Relaxed structures: In0.5Al0.5As0.9375Sb0.0625/In0.375Al0.625As0.75Sb0.25 on InP(001)

Each layer is strained to the substrate's lattice, and an alloy is one quasirandom cell.

A superlattice of the two layers (Al23As42In25Sb6), relaxed in r2SCAN:
96
Lattice="8.3226 0 0 0 8.3226 0 0 0 35.6965" pbc="T T T"
In 0.044 0.012 0.726
In 4.115 0.007 0.772
In 0.004 4.169 0.818
Al 4.145 4.172 0.829
As 6.133 4.148 2.23
As 6.256 0.021 2.263
As 2.179 4.265 2.298
As 2.063 8.233 2.39
In 2.093 2.117 3.806
In 6.217 2.1 3.826
Al 2.103 6.217 3.79
In 6.207 6.231 3.798
As 0.104 6.133 5.216
As 4.042 6.248 5.312
As 4.149 2.079 5.406
As 8.321 2.181 5.357
Al 0.029 4.199 6.726
Al 4.126 4.175 6.687
In 0.036 8.277 6.742
Al 4.122 8.313 6.69
As 6.217 4.252 8.004
As 2.101 4.146 8.117
As 6.106 8.239 8.105
As 2.218 0.02 8.22
Al 2.211 6.218 9.475
Al 6.088 6.215 9.466
Al 2.12 2.106 9.564
In 6.205 2.112 9.565
Sb 8.31 6.271 10.84
As 0.113 2.056 10.961
As 4.149 6.134 10.971
As 4.046 2.172 11.082
In 0.051 4.122 12.529
Al 4.118 4.185 12.479
In 4.13 8.282 12.516
In 0.04 0.039 12.618
As 6.131 4.152 13.86
As 2.2 4.264 14.019
As 6.218 0.005 14.09
As 2.115 8.216 14.199
In 6.191 2.169 15.536
In 6.228 6.148 15.537
In 2.13 2.134 15.557
Al 2.107 6.175 15.565
As 8.313 2.215 17.048
As 0.103 6.086 16.994
As 4.068 6.094 17.048
As 4.171 2.193 17.158
In 8.282 8.303 18.404
Al 0.04 4.159 18.531
In 4.204 8.277 18.487
Al 4.126 4.166 18.584
As 6.261 4.189 19.838
As 2.066 4.078 19.998
As 6.271 8.296 20.037
Sb 2.052 0.074 20.163
In 6.264 2.146 21.483
In 6.271 6.174 21.539
Al 2.068 2.221 21.618
In 2.057 6.112 21.665
As 4.099 2.139 23.001
As 0.071 2.138 23.063
As 4.206 6.21 23.138
As 8.281 6.21 23.217
Al 4.223 0.045 24.343
Al 8.259 0.05 24.431
Al 4.162 4.138 24.447
Al 0.009 4.131 24.524
As 6.203 0.112 25.801
As 6.214 4.052 25.773
Sb 2.121 0 25.927
As 2.122 4.156 25.862
Al 6.141 2.119 27.248
In 6.179 6.211 27.261
Al 2.191 2.212 27.361
Al 2.192 6.103 27.365
As 4.202 2.215 28.757
Sb 8.289 2.195 28.767
Sb 0.08 6.133 28.906
As 4.108 6.102 28.868
In 4.181 0.029 30.218
Al 4.167 4.12 30.337
In 8.261 0.05 30.472
Al 0 4.108 30.544
As 2.134 4.025 31.821
As 6.19 4.137 31.767
As 6.141 0.011 31.939
Sb 2.153 0.107 32.065
In 6.181 6.186 33.401
In 6.179 2.13 33.46
Al 2.128 2.25 33.53
In 2.126 6.074 33.465
As 0.085 2.137 34.877
As 8.299 6.21 34.915
As 4.061 2.228 35.036
As 4.173 6.114 35.068
